Relaxed point defects in AgGaIn2Te3Se2 (P1)

Each is one defect in a periodic cell, named by the atoms that it adds and removes. Nearby atoms may have rearranged, and its site needn't be the most stable one. Unless it was free, the lattice is the bulk crystal's, which may come from another functional.

One Ag vacancy (Ag6Ga7In14Se14Te21, net moment 0.6 μB), relaxed in r2SCAN+rVV10:
62
Lattice="9.0307 -6.7942 0.0313 0.0083 -0.053 -13.4171 11.9965 6.8564 20.0983" pbc="T T T"
Ga 6.165 -4.05 -12.03
In 3.099 -1.31 -10.784
Se 4.717 -3.375 -10.114
Ag 9.162 -5.422 -9.319
Te 1.844 -0.595 -8.421
In 6.159 -2.637 -7.951
Te 7.53 -4.903 -7.157
Se 4.422 -2.03 -5.969
Ga 9.169 -4.006 -5.35
Te 7.691 0.744 -4.882
Te 1.737 0.774 -4.939
In 6.04 -1.315 -3.996
Se 13.708 -3.344 -3.461
Se 7.739 -3.345 -3.402
Ag 3.129 1.386 -2.65
Ag 9.104 1.378 -2.616
Te 10.85 -0.571 -1.707
Te 4.833 -0.546 -1.628
In 15.112 -2.696 -1.266
In 9.154 -2.704 -1.215
Te 10.572 -4.942 -0.415
Te 7.485 1.869 -0.441
Se 7.436 -2.012 0.713
Se 13.425 -1.995 0.698
Ga 12.193 -4.011 1.398
Ga 9.115 2.813 1.382
Te 10.691 0.778 1.79
Te 4.768 0.911 2.156
In 15.093 -1.354 2.668
In 9.019 -1.251 2.722
Se 10.693 -3.29 3.288
Se 7.63 3.358 3.278
Ag 12.103 1.407 4.06
Te 7.579 -0.335 4.859
Te 19.868 -0.567 4.998
Te 13.839 -0.535 4.986
In 12.155 -2.688 5.447
In 9.087 4.111 5.368
Te 4.624 1.893 6.068
Te 16.541 1.891 6.245
Te 10.505 1.898 6.251
Se 10.398 -1.956 7.349
Se 16.428 -1.991 7.38
Se 13.423 4.823 7.385
Ga 6.099 2.803 7.988
Ga 12.146 2.819 8.049
Te 13.711 0.794 8.51
Te 19.723 0.774 8.522
In 12.016 -1.259 9.328
In 18.044 -1.291 9.347
Se 10.69 3.478 9.973
Ag 15.131 1.431 10.778
Te 16.843 -0.537 11.708
In 12.12 4.151 12.133
Te 13.528 1.92 12.963
Se 10.397 4.844 14.075
Ga 15.159 2.821 14.781
Te 16.722 0.792 15.229
In 12.049 5.566 16.016
Se 13.698 3.519 16.684
Ag 18.148 1.453 17.485
In 15.116 4.175 18.853
